Relaxed surfaces of CoPt2 (P63mc)

Miller indices refer to the conventional cell with roughly a = 2.7 Å, c = 13.4 Å. A slab's termination, or an adsorbate's site, needn't be the most stable one. Unless it was free, the lattice is the bulk crystal's, which may come from another functional.

A (0001) slab (2 Co and 4 Pt atoms), relaxed in r2SCAN with the first 2 atoms held:
6
Lattice="2.7117 0 0 -1.3558 2.3484 0 0 0 25.097" pbc="T T F"
Pt 1.356 0.783 11.302
Pt 0 0 13.795
Pt 0 0 7.119
Co 0 1.566 9.205
Co 1.356 0.783 15.898
Pt 0 1.566 17.984

A (10-10) slab (10 Co and 20 Pt atoms), relaxed in r2SCAN:
30
Lattice="2.7117 0 0 0 13.3696 0 0 0 25.9618" pbc="T T F"
Pt 0 13.34 7.331
Pt 1.356 10.892 7.919
Co 1.356 2.062 8.132
Pt 0 4.198 8.669
Co 0 8.809 8.751
Pt 1.356 6.648 9.248
Pt 1.356 0 9.648
Co 0 2.127 10.331
Pt 0 10.879 10.264
Co 1.356 8.759 10.938
Pt 1.356 4.213 11.046
Pt 0 6.683 11.667
Pt 0 0.01 11.953
Pt 1.356 10.872 12.584
Co 1.356 2.101 12.663
Co 0 8.786 13.298
Pt 0 4.186 13.378
Pt 1.356 6.695 14.008
Pt 1.356 13.367 14.294
Pt 0 10.897 14.916
Co 0 2.073 15.024
Co 1.356 8.811 15.631
Pt 1.356 4.194 15.697
Pt 0 6.683 16.313
Pt 0 13.331 16.713
Co 1.356 2.123 17.211
Pt 1.356 10.882 17.293
Co 0 8.746 17.829
Pt 0 4.207 18.042
Pt 1.356 6.654 18.63

A (10-12) slab (10 Co and 20 Pt atoms, net moment 0.1 μB), relaxed in r2SCAN with the first 8 atoms held:
30
Lattice="2.7117 0 0 0 14.1705 0 0 0 24.5145" pbc="T T F"
Pt 1.356 2.656 10.758
Co 1.356 0.163 11.541
Pt 0 9.222 12.235
Pt 0 4.748 12.322
Co 1.356 6.989 12.28
Pt 1.356 11.833 12.322
Pt 0 1.877 12.973
Co 0 13.555 13.757
Co 1.356 1.644 7.544
Pt 0 10.833 7.831
Pt 0 6.391 7.902
Pt 1.356 13.333 7.86
Co 1.356 8.569 7.979
Pt 0 3.562 8.476
Co 0 0.893 9.403
Pt 1.356 5.502 10.095
Co 0 7.763 10.057
Pt 1.356 10.015 10.051
Pt 0 12.606 10.123
Pt 1.356 8.424 14.432
Pt 1.356 3.967 14.512
Co 0 6.215 14.492
Pt 0 11.106 14.565
Pt 1.356 1.097 15.172
Co 1.356 12.715 16.126
Co 1.356 5.434 16.636
Pt 0 3.218 16.731
Pt 0 7.626 16.706
Pt 1.356 10.086 16.667
Pt 0 0.34 17.349

A (10-13) slab (10 Co and 20 Pt atoms, net moment 0.8 μB), relaxed in r2SCAN with the first 9 atoms held:
30
Lattice="2.7117 0 0 1.3558 15.1122 0 0 0 23.569" pbc="T T F"
Pt 2.712 11.826 10.226
Pt 2.712 3.722 11.265
Pt 2.712 0.787 11.488
Co 1.356 5.945 11.552
Pt 2.712 8.161 11.834
Co 1.356 13.319 11.898
Pt 1.356 10.731 12.304
Pt 1.356 2.628 13.343
Pt 2.712 14.805 13.566
Pt 2.733 6.054 7.145
Pt 2.71 3.055 7.421
Co 1.382 8.206 7.414
Pt 2.728 10.432 7.711
Co 2.736 0.308 7.935
Pt 1.359 12.905 8.081
Pt 1.354 4.827 9.172
Pt 1.357 1.886 9.421
Co 2.693 7.019 9.515
Pt 1.358 9.255 9.762
Co 2.72 14.381 9.802
Co 2.715 4.834 13.646
Pt 1.356 7.019 13.889
Co 2.704 12.241 13.973
Pt 2.712 9.609 14.364
Pt 2.708 1.504 15.407
Pt 1.353 13.687 15.642
Co 1.339 3.731 15.673
Co 1.334 11.185 15.845
Pt 2.707 5.903 16.031
Pt 1.359 8.356 16.332

A (20-23) slab (20 Co and 40 Pt atoms, net moment 0.5 μB), relaxed in r2SCAN with the first 22 atoms held:
60
Lattice="2.7117 0 0 1.3558 27.6516 0 0 0 25.8855" pbc="T T F"
Pt 1.356 17.179 10.827
Co 2.712 8.094 10.862
Pt 1.356 5.864 11.084
Pt 1.356 26.453 11.652
Co 1.356 14.757 11.808
Pt 2.712 23.843 11.774
Pt 1.356 3.054 11.963
Co 1.356 21.62 11.997
Pt 2.712 19.39 12.219
Pt 1.356 12.328 12.787
Co 1.356 0.632 12.944
Pt 2.712 9.718 12.909
Co 1.356 7.495 13.133
Pt 2.712 16.581 13.098
Pt 2.712 5.265 13.355
Pt 2.712 25.854 13.923
Pt 1.356 23.245 14.044
Co 2.712 14.159 14.079
Pt 2.712 2.456 14.234
Co 2.712 21.022 14.268
Pt 1.356 18.792 14.49
Pt 2.712 11.729 15.058
Pt 0.003 0.007 7.217
Pt 2.724 25.116 7.27
Co 1.375 22.887 7.478
Co 1.388 15.922 7.699
Pt 2.726 20.722 7.685
Pt 1.361 13.476 8.214
Pt 2.723 10.993 8.379
Co 1.338 1.83 8.535
Pt 2.723 17.911 8.484
Co 1.384 8.759 8.599
Pt 2.725 6.592 8.818
Pt 2.715 27.06 9.443
Pt 1.356 24.431 9.523
Pt 2.705 3.742 9.617
Co 2.702 15.315 9.612
Co 2.718 22.197 9.775
Pt 1.362 19.956 9.933
Pt 2.711 12.922 10.533
Pt 1.357 10.323 10.648
Co 2.704 1.27 10.685
Co 2.703 0.009 15.19
Pt 1.356 9.073 15.165
Co 2.725 6.882 15.431
Pt 1.358 15.981 15.352
Pt 1.359 4.651 15.604
Pt 1.355 25.125 16.244
Pt 2.721 22.616 16.355
Pt 1.356 1.882 16.475
Co 1.348 13.488 16.456
Co 1.375 20.419 16.477
Pt 2.719 18.208 16.759
Pt 1.35 10.916 17.25
Co 2.697 27.06 17.271
Pt 2.705 8.46 17.501
Co 1.335 6.264 17.629
Pt 2.713 15.357 17.567
Pt 2.708 4.062 17.881
Pt 2.709 1.099 18.634

A (20-23) slab (20 Co and 40 Pt atoms, net moment 0.6 μB), relaxed in r2SCAN with the first 24 atoms held:
60
Lattice="2.7117 0 0 1.3558 27.6516 0 0 0 25.0066" pbc="T T F"
Pt 2.712 12.926 10.516
Pt 1.356 10.316 10.638
Co 2.712 1.23 10.673
Pt 1.356 17.179 10.827
Co 2.712 8.094 10.862
Pt 1.356 5.864 11.084
Pt 1.356 26.453 11.652
Co 1.356 14.757 11.808
Pt 2.712 23.843 11.774
Pt 1.356 3.054 11.963
Co 1.356 21.62 11.997
Pt 2.712 19.39 12.219
Pt 1.356 12.328 12.787
Co 1.356 0.632 12.944
Pt 2.712 9.718 12.909
Co 1.356 7.495 13.133
Pt 2.712 16.581 13.098
Pt 2.712 5.265 13.355
Pt 2.712 25.854 13.923
Pt 1.356 23.245 14.044
Co 2.712 14.159 14.079
Pt 2.712 2.456 14.234
Co 2.712 21.022 14.268
Pt 1.356 18.792 14.49
Pt 1.361 27.583 7.149
Pt 2.72 25.09 7.258
Co 1.375 22.877 7.469
Pt 1.373 4.411 7.565
Co 1.386 15.925 7.695
Pt 2.72 20.716 7.682
Co 1.375 1.886 8.228
Pt 1.362 13.474 8.201
Pt 2.725 10.982 8.373
Pt 2.72 17.915 8.487
Pt 2.735 6.56 8.709
Co 1.387 8.731 8.657
Pt 2.711 27.095 9.414
Pt 1.35 24.443 9.523
Co 2.7 15.315 9.606
Pt 2.718 3.617 9.716
Co 2.681 22.211 9.744
Pt 1.354 19.962 9.936
Co 0.016 0.083 15.134
Pt 2.713 11.779 15.076
Pt 1.357 9.104 15.163
Co 2.713 6.912 15.375
Pt 1.355 15.978 15.352
Pt 1.352 4.656 15.559
Pt 1.34 25.042 16.24
Pt 2.702 22.567 16.361
Co 1.349 13.504 16.507
Co 1.333 20.383 16.514
Pt 1.357 1.851 16.616
Pt 2.704 18.183 16.76
Co 2.682 27.041 17.005
Pt 1.359 10.937 17.258
Pt 2.722 8.48 17.486
Co 1.377 6.289 17.558
Pt 2.711 15.39 17.584
Pt 2.715 4.056 17.788

A (20-21) slab (18 Co and 36 Pt atoms), relaxed in r2SCAN with the first 20 atoms held:
54
Lattice="2.7117 0 0 1.3558 26.842 0 0 0 25.5038" pbc="T T F"
Pt 2.712 10.559 11.181
Pt 1.356 19.77 11.204
Pt 1.356 3.831 11.376
Co 2.712 15.134 11.583
Co 1.356 8.406 11.777
Pt 1.356 26.429 11.789
Pt 2.712 6.246 12.374
Pt 2.712 23.877 12.35
Pt 1.356 17.15 12.545
Co 1.356 1.61 12.752
Co 1.356 21.724 12.947
Pt 2.712 12.905 12.958
Pt 1.356 10.354 13.52
Pt 2.712 19.564 13.543
Pt 2.712 3.626 13.715
Co 1.356 14.928 13.922
Co 2.712 8.201 14.117
Pt 2.712 26.223 14.128
Pt 1.356 6.04 14.713
Pt 1.356 23.672 14.69
Pt 2.709 0.007 7.21
Pt 2.699 24.355 7.692
Co 1.375 2.024 8.194
Co 1.334 22.2 8.286
Pt 2.714 13.291 8.386
Pt 1.36 10.748 8.854
Pt 2.7 20.097 8.858
Pt 2.721 4.07 9.002
Co 1.359 15.316 9.396
Pt 2.708 26.645 9.507
Co 2.722 8.601 9.56
Pt 1.36 6.415 9.957
Pt 1.356 24.079 10.029
Pt 2.712 17.398 10.135
Co 2.717 1.844 10.428
Pt 1.357 13.094 10.671
Co 2.71 21.926 10.657
Pt 2.712 16.945 14.861
Co 2.718 1.381 15.075
Co 2.709 21.537 15.274
Pt 1.36 12.641 15.364
Pt 1.359 19.358 15.827
Pt 2.722 10.16 15.89
Pt 1.356 3.455 16.026
Co 2.715 14.729 16.118
Co 1.378 8.008 16.37
Pt 1.356 25.894 16.538
Pt 2.718 5.885 17.039
Pt 2.702 23.436 17.075
Co 1.371 1.134 17.222
Pt 1.356 16.714 17.187
Co 1.336 21.283 17.533
Pt 2.709 19.105 18.11
Pt 2.714 3.027 18.278
